Relaxed surfaces of B3N7C2Be2 (P1)

Miller indices refer to the conventional cell with roughly a = 4.4 Å, b = 4.4 Å, c = 22.6 Å, alpha = 91.9°, beta = 86.3°, gamma = 120.0°. A slab's termination, or an adsorbate's site, needn't be the most stable one. Unless it was free, the lattice is the bulk crystal's, which may come from another functional.

A (001) slab (9 B, 6 Be, 6 C and 21 N atoms), relaxed in r2SCAN+rVV10 with the first 18 atoms held:
42
Lattice="4.3745 0 0 -2.1869 3.7885 0 0 0 32.6154" pbc="T T F"
N -0.03 0.114 13.125
C 0.714 1.242 13.132
N 2.065 1.161 13.144
N 0.11 2.452 13.13
Be 2.902 2.506 13.119
B 0.716 3.767 13.13
N -0.634 1.169 16.323
Be 2.158 1.222 16.312
B -0.028 2.484 16.323
N 1.414 2.619 16.318
N -0.866 3.667 16.337
C 2.157 3.747 16.325
B 3.603 1.202 19.516
N 0.671 1.338 19.511
N 2.766 2.385 19.53
C 1.414 2.465 19.518
Be -0.772 3.729 19.505
N 0.811 3.675 19.516
B 2.185 1.261 6.703
N 3.643 1.26 6.699
B -0.001 2.522 6.703
N 1.456 2.523 6.695
N -0.731 3.786 6.709
B 2.184 3.785 6.703
B 3.646 1.261 9.937
N 0.713 1.396 9.929
N 2.808 2.443 9.948
C 1.457 2.523 9.938
N 0.853 3.733 9.934
Be -0.729 3.787 9.934
N 4.305 0.053 22.704
N 2.025 1.1 22.721
C 0.674 1.181 22.712
N 0.07 2.391 22.71
Be 2.862 2.444 22.708
B 0.676 3.706 22.712
N 3.699 1.102 25.917
Be 2.117 1.155 25.903
B -0.07 2.418 25.916
N 1.373 2.552 25.916
N -0.907 3.6 25.916
C 2.117 3.681 25.918
